Relaxed structures: bilayer LiAuI4

The layers stand free in vacuum.

One layer alone (1 Au, 4 I and 1 Li atoms), relaxed in r2SCAN+rVV10:
6
Lattice="4.3146 0 0 0 7.0715 0 0 0 25.92" pbc="T T F"
I 2.83 6.136 14.42
I 0 2.508 14.662
Au 0.001 0.348 16.211
Li 2.155 3.879 16.214
I 4.313 5.261 17.761
I 1.487 1.632 18.001
